Relaxed surfaces of TaW3 (Immm)

Miller indices refer to the conventional cell with roughly a = 3.2 Å, b = 4.5 Å, c = 9.1 Å. A slab's termination, or an adsorbate's site, needn't be the most stable one. Unless it was free, the lattice is the bulk crystal's, which may come from another functional.

A (132) slab (8 Ta and 24 W atoms), relaxed in r2SCAN:
32
Lattice="5.3042 0 0 -0.4937 9.4427 0 0 0 24.0469" pbc="T T F"
Ta 0.905 2.833 7.554
W 4.684 5.213 7.641
W 3.386 7.57 7.62
W 2.381 0.452 7.668
W 4.817 0.797 8.749
Ta 1.903 5.515 8.713
W 3.399 3.13 8.777
W 0.448 7.9 8.764
W 1.916 1.183 10.056
W 0.494 3.526 10.059
W 4.357 5.872 10.067
Ta 2.901 8.249 10.075
W 2.871 3.941 11.343
Ta 4.354 1.567 11.372
W 1.449 6.282 11.356
W 0.027 8.635 11.362
W 1.476 1.96 12.704
Ta -0.007 4.334 12.675
W 3.826 6.709 12.685
W 2.405 9.062 12.691
W 5.295 0.029 13.98
W 3.853 2.375 13.988
W 2.431 4.718 13.99
Ta 0.952 7.095 13.972
Ta 2.444 0.386 15.334
W 0.948 2.772 15.27
W 4.834 5.104 15.298
W 3.405 7.444 15.283
W 4.967 0.689 16.406
W 1.966 5.449 16.379
W 0.468 7.774 16.427
Ta 3.442 3.068 16.493

A (116) slab (8 Ta and 24 W atoms), relaxed in r2SCAN:
32
Lattice="5.5324 0 0 -2.761 9.0403 0 0 0 24.0966" pbc="T T F"
Ta 0.821 0.03 7.593
W 0.85 4.455 7.626
W 3.576 0.078 7.66
W 3.592 4.505 7.676
Ta 1.848 6.784 8.735
W 1.825 2.295 8.809
W 4.582 2.253 8.77
W -0.917 6.781 8.775
W 0.019 0.02 10.108
Ta 0.014 4.535 10.092
W 2.78 4.537 10.094
W 0.015 9.031 10.057
W 0.924 2.274 11.393
Ta 3.69 2.272 11.388
W -1.831 6.782 11.352
W 0.94 6.805 11.401
Ta 1.837 0.016 12.709
W 4.603 0.015 12.704
W -0.936 4.547 12.745
W 1.826 4.524 12.696
W -0.024 2.268 13.989
W 2.751 2.297 14.04
W -0.013 6.792 14.003
Ta 2.752 6.794 14.005
W 0.945 0.035 15.327
W 3.683 4.548 15.322
W 0.942 9.034 15.288
Ta 0.918 4.544 15.361
W 1.952 2.21 16.436
W -0.826 6.824 16.42
Ta 4.706 2.258 16.504
W 1.917 6.874 16.47

A (111) slab (18 Ta and 54 W atoms), relaxed in r2SCAN:
72
Lattice="5.5324 0 0 -1.8407 18.8401 0 0 0 26.1798" pbc="T T F"
Ta 5.431 0.065 7.62
W 2.707 0.085 7.672
W 3.646 2.516 8.208
W 0.872 2.586 8.196
W -0.077 12.037 8.274
W 2.679 12.114 8.252
Ta 4.624 5.07 8.688
Ta 0.868 14.56 8.703
W 1.861 5.013 8.756
W 3.643 14.526 8.787
W 1.859 17.067 9.341
W 2.747 7.516 9.371
W -0.019 7.62 9.368
W -0.911 16.989 9.358
Ta 3.733 10.108 9.842
W 0.965 10.109 9.879
Ta 1.832 0.717 10.012
W 4.605 0.72 10.017
W 0 3.237 10.604
W 2.772 3.294 10.595
W -0.907 12.721 10.568
W 1.856 12.664 10.584
Ta 0.922 5.788 11.192
W 3.694 5.787 11.185
W 0.007 15.228 11.219
Ta 2.768 15.221 11.224
W 4.635 8.305 11.786
W 1.876 8.361 11.775
W 0.925 17.713 11.887
W 3.689 17.77 11.874
Ta 0.025 10.86 12.425
W 2.795 10.857 12.419
W 0.923 1.444 12.508
Ta 3.689 1.441 12.509
W 1.85 3.952 13.097
W 4.614 4.008 13.082
W 0.925 13.43 13.081
W 3.697 13.371 13.099
W 0.008 6.517 13.672
Ta 2.774 6.52 13.671
Ta -0.935 15.941 13.755
W 1.828 15.944 13.761
W 0.933 9.031 14.306
W 3.698 9.088 14.293
W 2.747 18.44 14.404
W -0.013 18.495 14.393
Ta 0.009 2.173 14.988
W 2.77 2.174 14.994
W -0.917 11.573 14.96
Ta 1.855 11.58 14.956
W 0.931 4.724 15.576
W 3.692 4.667 15.585
W -0.002 14.08 15.612
W 2.766 14.137 15.596
W 1.858 7.24 16.162
Ta 4.631 7.243 16.168
Ta 0.89 16.693 16.338
W 3.657 16.692 16.301
W 0.949 0.341 16.811
W 3.717 0.445 16.808
W 2.764 9.734 16.839
W 0.001 9.812 16.822
W 4.602 2.948 17.423
W 0.98 12.275 17.393
Ta 1.839 2.891 17.492
Ta 3.755 12.241 17.476
W 1.943 14.687 17.928
W -0.832 14.764 17.906
W 0.059 5.375 17.984
W 2.817 5.444 17.972
W 3.756 7.876 18.508
Ta 1.032 7.896 18.56

A (213) slab (16 Ta and 48 W atoms), relaxed in r2SCAN:
64
Lattice="5.3042 0 0 0.4608 18.2742 0 0 0 25.6817" pbc="T T F"
W 1.468 1.386 7.648
W 4.443 2.575 7.966
W 1.906 11.784 8.031
Ta 1.966 3.887 8.15
Ta 4.805 13.006 8.21
W 4.806 5.155 8.544
W 2.36 14.291 8.54
W 5.303 15.582 8.846
W 2.466 6.495 8.863
W 5.376 7.759 9.201
W 2.895 16.907 9.165
Ta 2.9 9.119 9.401
Ta 5.737 18.249 9.395
W 2.846 1.327 9.784
W 0.44 10.443 9.773
W 3.342 11.77 10.135
W 0.485 2.646 10.181
W 3.404 3.959 10.519
W 0.94 13.089 10.534
Ta 0.977 5.288 10.839
Ta 3.826 14.414 10.835
W 3.84 6.627 11.138
W 1.397 15.754 11.131
W 1.443 7.928 11.476
W 4.307 17.068 11.465
W 1.462 0.097 11.842
W 4.35 9.235 11.819
Ta 1.911 10.544 12.149
Ta 4.345 1.41 12.175
W 1.919 2.738 12.492
W 4.782 11.871 12.5
W 4.831 4.068 12.85
W 2.39 13.191 12.832
W 2.439 5.388 13.181
W 5.302 14.521 13.19
Ta 5.31 6.715 13.533
Ta 2.877 15.849 13.507
W 0.455 17.162 13.84
W 2.871 8.024 13.863
W 2.914 0.191 14.216
W 0.474 9.331 14.206
W 3.382 10.632 14.544
W 0.52 1.505 14.551
Ta 3.395 2.845 14.847
Ta 0.94 11.971 14.842
W 0.977 4.17 15.148
W 3.817 13.3 15.162
W 3.88 5.489 15.547
W 1.432 14.613 15.5
W 1.478 6.816 15.908
W 4.376 15.932 15.898
Ta 4.322 8.14 16.281
Ta 1.945 17.285 16.287
W 4.326 0.352 16.516
W 1.846 9.5 16.48
W 1.918 1.677 16.835
W 4.755 10.764 16.819
W 4.861 2.968 17.141
W 2.415 12.104 17.138
Ta 2.416 4.253 17.472
Ta 5.255 13.372 17.532
W 5.316 5.475 17.651
W 2.778 14.684 17.716
W 0.449 15.873 18.034

A (111) slab (9 Ta and 27 W atoms), relaxed in r2SCAN with the first 16 atoms held:
36
Lattice="5.5324 0 0 1.8459 9.42 0 0 0 25.5619" pbc="T T F"
W 5.535 3.228 10.592
W 2.769 3.288 10.574
W 3.692 5.794 11.21
Ta 6.458 5.794 11.21
W 4.615 8.299 11.845
W 1.848 8.36 11.828
W 0.926 1.445 12.463
Ta 3.692 1.445 12.463
W 1.848 3.95 13.099
W 4.615 4.011 13.081
Ta 2.771 6.516 13.717
W 5.538 6.516 13.717
W 3.694 9.082 14.334
W 6.461 9.021 14.352
W 2.771 2.167 14.97
Ta 5.538 2.167 14.97
W 2.732 0.076 7.643
Ta 5.453 0.059 7.594
W 3.647 2.501 8.182
W 0.874 2.586 8.171
Ta 4.604 5.08 8.681
W 1.839 5.032 8.76
W 2.77 7.53 9.319
W 5.542 7.62 9.307
Ta 1.841 0.711 9.972
W 4.615 0.716 9.981
W 3.689 4.674 15.597
W 6.457 4.73 15.584
W 1.834 7.28 16.259
Ta 4.596 7.278 16.292
W 0.956 0.319 16.778
W 3.726 0.412 16.772
W 4.648 2.886 17.391
Ta 1.889 2.842 17.458
W 2.862 5.347 17.889
W 5.633 5.282 17.914

A (211) slab (14 Ta and 42 W atoms), relaxed in r2SCAN:
56
Lattice="5.3042 0 0 0.9929 16.5747 0 0 0 25.3013" pbc="T T F"
W 4.79 1.552 7.65
W 4.246 6.72 8.023
W 4.676 15.161 8.012
Ta 3.377 3.765 8.247
Ta 3.91 12.097 8.327
W 2.502 0.797 8.584
W 2.974 9.02 8.715
W 2.509 14.316 8.937
W 1.966 6.052 8.977
W 0.901 3.002 9.288
W 1.504 11.247 9.333
Ta 5.798 8.296 9.631
Ta 0.003 0 9.666
W 4.834 5.287 10.037
W 5.371 13.552 10.026
W 3.847 2.254 10.439
W 4.39 10.527 10.408
W 3.348 7.495 10.798
W 3.849 15.776 10.807
Ta 2.4 4.487 11.164
Ta 2.935 12.761 11.161
W 1.468 1.478 11.532
W 1.967 9.766 11.535
W 0.95 6.726 11.915
W 1.465 15.004 11.913
W 5.27 3.679 12.296
W 5.793 11.975 12.287
Ta 4.342 0.674 12.651
Ta 4.838 8.961 12.651
W 3.883 5.948 13.014
W 4.406 14.243 13.005
W 2.906 2.919 13.388
W 3.422 11.196 13.386
W 2.404 8.156 13.766
W 2.904 16.444 13.769
Ta 1.437 5.161 14.14
Ta 1.972 13.435 14.137
W 0.523 2.146 14.494
W 1.024 10.427 14.503
W 5.287 7.396 14.893
W 5.829 15.668 14.862
W 4.305 4.37 15.275
W 4.842 12.635 15.264
Ta 3.376 1.348 15.635
Ta 3.878 9.627 15.67
W 2.867 6.675 15.968
W 3.47 14.921 16.013
W 2.406 11.87 16.324
W 1.863 3.606 16.364
W 1.398 8.902 16.586
W 0.877 0.551 16.717
Ta 0.461 5.825 16.975
Ta 0.994 14.157 17.054
W 5 2.761 17.289
W 5.43 11.203 17.278
W 4.886 16.371 17.651

A (125) slab (8 Ta and 24 W atoms), relaxed in r2SCAN with the first 12 atoms held:
32
Lattice="6.9685 0 0 -2.9331 7.2555 0 0 0 24.8895" pbc="T T F"
Ta 4.77 1.926 10.68
W -0.017 4.214 10.98
W 2.205 6.517 11.326
W 0.391 1.566 11.671
Ta 2.572 3.853 11.972
W -2.216 6.14 12.272
W 2.939 1.188 12.618
W 5.161 3.492 12.963
Ta 0.374 5.779 13.263
W 5.488 0.811 13.564
W 0.741 3.115 13.909
W 2.963 5.418 14.255
W 1.93 0.808 7.667
W 4.141 2.95 7.986
Ta -0.739 5.354 8.15
W 4.306 0.401 8.463
W -0.392 2.724 8.754
W 1.806 4.988 9.119
Ta 4.028 7.252 9.329
W 2.168 2.286 9.69
W 4.387 4.588 10.019
W -0.369 6.892 10.389
Ta 1.105 0.459 14.532
W 3.314 2.735 14.865
W -1.451 5.035 15.212
W 3.701 0.075 15.559
Ta 5.896 2.336 15.907
W 1.118 4.624 16.133
W 3.326 6.886 16.436
W 1.548 1.997 16.686
Ta 3.618 4.323 17.022
W -1.138 6.63 17.198

A (213) slab (8 Ta and 24 W atoms), relaxed in r2SCAN with the first 12 atoms held:
32
Lattice="5.3042 0 0 -2.4217 9.1371 0 0 0 25.3306" pbc="T T F"
W 1.902 2.75 10.791
W -0.483 4.061 11.142
W 2.436 5.372 11.493
Ta -0.003 6.701 11.816
W 2.862 8.029 12.139
W 2.899 0.203 12.49
W 0.514 1.514 12.841
Ta 3.379 2.843 13.164
W 0.94 4.171 13.486
W -1.445 5.482 13.837
W 1.474 6.794 14.189
Ta -0.965 8.122 14.511
W -0.004 7.928 7.691
Ta 0.009 0.019 7.864
W 2.868 1.286 8.203
W 0.532 2.612 8.515
W 3.446 3.907 8.858
Ta 0.972 5.253 9.06
W -1.482 6.571 9.437
W 1.431 7.904 9.791
W 1.45 0.095 10.184
Ta 4.334 1.418 10.489
W 4.329 0.313 14.82
W 1.941 1.623 15.157
W -0.433 2.941 15.547
Ta 2.441 4.295 15.914
W -0.021 5.654 16.152
W 2.874 6.938 16.477
W 0.505 8.248 16.797
Ta 0.46 0.397 17.187
W 3.283 1.709 17.378
W 0.948 2.896 17.678

A (211) slab (7 Ta and 21 W atoms), relaxed in r2SCAN with the first 10 atoms held:
28
Lattice="5.3042 0 0 0.4964 8.2873 0 0 0 24.935" pbc="T T F"
W 3.361 7.488 10.788
Ta 2.419 4.481 11.165
W 1.477 1.473 11.541
W 0.976 6.721 11.908
W 5.284 3.682 12.274
Ta 4.342 0.674 12.651
W 3.896 5.953 13.027
W 2.899 2.914 13.394
W 2.399 8.162 13.76
Ta 1.456 5.154 14.137
W 4.814 1.55 7.65
W 4.206 6.835 8.016
Ta 3.413 3.776 8.245
W 2.524 0.79 8.583
W 2.011 6.031 8.952
W 0.925 2.993 9.291
Ta 0.018 0.002 9.667
W 4.864 5.275 10.031
W 3.864 2.249 10.437
W 0.514 2.143 14.497
W 5.294 7.393 14.889
W 4.325 4.353 15.266
Ta 3.375 1.344 15.677
W 2.878 6.685 15.968
W 1.897 3.58 16.335
W 0.902 0.61 16.593
Ta 0.52 5.826 16.964
W 4.941 2.884 17.28

A (011) slab (4 Ta and 12 W atoms), relaxed in r2SCAN with the first 6 atoms held:
16
Lattice="3.1957 0 0 1.5978 5.0579 0 0 0 30.04" pbc="T T F"
W 1.598 3.024 12.487
W 3.196 1.028 13.483
Ta 3.196 4.032 14.508
W 1.598 1.979 15.532
W 1.598 5.041 16.528
W 3.196 3.044 17.524
W 3.196 2.968 7.652
W 1.598 1.07 8.433
W 1.598 4.073 9.419
Ta 3.196 2.006 10.478
W 3.196 5.012 11.497
Ta 1.598 1.001 18.541
W 1.598 4.001 19.561
W 3.196 1.993 20.599
W 3.196 5.024 21.527
Ta 1.598 3.077 22.462

A (125) slab (16 Ta and 48 W atoms), relaxed in r2SCAN:
64
Lattice="7.8259 0 0 -2.6025 12.9211 0 0 0 25.2351" pbc="T T F"
W 5.257 10.774 7.673
W 3.861 1.535 8.003
W -1.428 8.02 8.025
Ta -0.044 5.114 8.217
Ta 2.626 11.567 8.154
W 3.947 8.753 8.493
W 1.339 2.307 8.55
W 5.284 5.782 8.777
W 0.064 12.265 8.777
W 6.546 2.905 9.115
W 1.343 9.341 9.092
Ta 7.823 0.003 9.323
Ta 2.625 6.442 9.313
W 3.925 3.588 9.663
W -1.311 10.036 9.709
W 5.204 0.678 10.01
W 0.001 7.111 10.031
W 1.315 4.21 10.366
W 3.903 10.679 10.389
Ta 2.589 1.319 10.698
Ta 5.196 7.761 10.712
W 6.515 4.895 10.992
W 1.296 11.353 10.971
W -0.015 1.964 11.325
W 2.597 8.425 11.307
W 3.899 5.504 11.65
W -1.31 11.97 11.666
Ta 5.215 2.632 11.973
Ta 0.008 9.082 11.983
W 1.313 6.216 12.26
W 3.918 12.677 12.283
W 2.611 3.293 12.609
W 5.224 9.747 12.626
W 3.917 0.363 12.952
W -1.304 6.825 12.975
Ta 0.001 3.959 13.252
Ta 2.62 10.409 13.262
W 1.319 1.071 13.569
W 3.937 7.536 13.585
W 5.238 4.616 13.928
W 0.024 11.077 13.91
W 1.32 8.146 14.243
W 6.539 1.688 14.264
Ta 2.639 5.28 14.523
Ta 5.246 11.722 14.537
W 3.932 2.362 14.847
W -1.305 8.831 14.869
W 0.008 5.929 15.204
W 2.631 12.363 15.225
W 1.32 3.004 15.526
W 3.91 9.453 15.572
Ta 2.615 0.116 15.912
Ta 5.21 6.599 15.923
W 6.492 3.7 16.143
W 1.289 10.136 16.12
W -0.055 0.776 16.458
W 2.551 7.259 16.459
W 3.888 4.288 16.742
W -1.33 10.733 16.685
Ta 0.053 7.927 17.018
Ta 5.209 1.474 17.081
W 1.437 5.021 17.21
W 3.974 11.506 17.232
W 2.578 2.267 17.562

A (102) slab (8 Ta and 24 W atoms), relaxed in r2SCAN:
32
Lattice="4.5162 0 0 0 11.0807 0 0 0 24.0733" pbc="T T F"
W 0 3.86 7.631
W 0 6.496 7.632
Ta 0 9.337 7.585
W 0 1.048 7.67
Ta 2.258 2.795 8.737
W 2.258 5.579 8.775
W 2.258 8.332 8.779
W 2.258 11.064 8.752
W 0 1.844 10.065
W 0 4.584 10.067
Ta 0 7.383 10.079
W 0 10.172 10.093
Ta 2.258 0.928 11.371
W 2.258 3.712 11.382
W 2.258 6.459 11.381
W 2.258 9.215 11.351
W 0 0.024 12.693
W 0 2.771 12.692
Ta 0 5.555 12.702
W 0 8.348 12.723
W 2.258 1.899 14.007
W 2.258 4.639 14.009
W 2.258 7.392 13.98
Ta 2.258 10.181 13.994
W 0 0.904 15.298
Ta 0 3.688 15.337
W 0 6.5 15.322
W 0 9.232 15.295
W 2.258 2.623 16.442
W 2.258 5.435 16.403
W 2.258 11.068 16.442
Ta 2.258 8.227 16.488

A (110) slab (6 Ta and 18 W atoms), relaxed in r2SCAN with the first 8 atoms held:
24
Lattice="5.3042 0 0 -2.419 4.7205 0 0 0 29.2475" pbc="T T F"
W 2.868 0.414 12.667
W -0.94 2.741 12.667
Ta 0.003 0.004 13.972
W 1.445 2.365 13.972
W 3.83 1.989 15.276
W 0.023 4.316 15.276
Ta 0.965 1.579 16.58
W 2.408 3.94 16.58
W 3.762 1.892 7.629
W -0.032 4.211 7.629
Ta 0.961 1.573 8.703
W 2.405 3.934 8.732
W 3.406 1.185 10.042
W -0.499 3.571 10.042
W 0.491 0.803 11.345
Ta 1.934 3.164 11.358
W 3.4 1.166 17.891
W -0.513 3.558 17.891
W 0.48 0.785 19.19
Ta 1.926 3.151 19.198
W 2.865 0.437 20.501
W -0.918 2.749 20.501
W 1.479 2.42 21.638
Ta 0.056 0.092 21.686

A (123) slab (14 Ta and 42 W atoms), relaxed in r2SCAN:
56
Lattice="5.3042 0 0 -0.0054 15.6518 0 0 0 25.9146" pbc="T T F"
Ta 5.296 15.559 7.621
W 2.411 14.288 8.048
W 2.38 6.436 8.082
W 4.81 13.075 8.32
W 4.771 5.26 8.369
W 1.822 3.965 8.695
W 1.832 11.754 8.698
Ta 4.3 2.633 8.955
Ta 4.307 10.442 8.969
W 1.463 1.312 9.427
W 1.471 9.15 9.439
W 3.868 0.009 9.809
W 3.862 7.833 9.777
W 0.945 6.531 10.184
W 0.946 14.345 10.222
Ta 3.383 5.209 10.621
Ta 3.388 13.025 10.62
W 0.511 3.909 10.999
W 0.5 11.72 11.002
W 2.904 2.597 11.374
W 2.902 10.421 11.354
W 5.284 9.127 11.73
W 5.29 1.306 11.753
Ta 2.425 0.011 12.196
Ta 2.42 7.829 12.171
W 4.855 6.529 12.591
W 4.851 14.358 12.581
W 1.936 5.22 12.957
W 1.934 13.046 12.957
W 4.322 3.911 13.324
W 4.32 11.734 13.334
Ta 1.453 2.612 13.744
Ta 1.448 10.429 13.719
W 3.893 1.314 14.185
W 3.887 9.135 14.161
W 0.969 7.844 14.541
W 0.97 0.02 14.56
W 3.361 6.532 14.915
W 3.367 14.373 14.913
Ta 0.489 5.231 15.294
Ta 0.479 13.067 15.295
W 2.928 3.91 15.73
W 2.921 11.748 15.692
W 0.011 2.607 16.137
W 0.005 10.432 16.106
W 2.402 1.291 16.476
W 2.41 9.129 16.487
Ta 4.87 -0.001 16.946
Ta 4.877 7.808 16.959
W 2.05 6.476 17.22
W 2.035 14.339 17.217
W 4.406 5.18 17.545
W 4.361 13.018 17.595
W 1.493 4.004 17.833
W 1.456 11.804 17.867
Ta 3.875 10.534 18.294
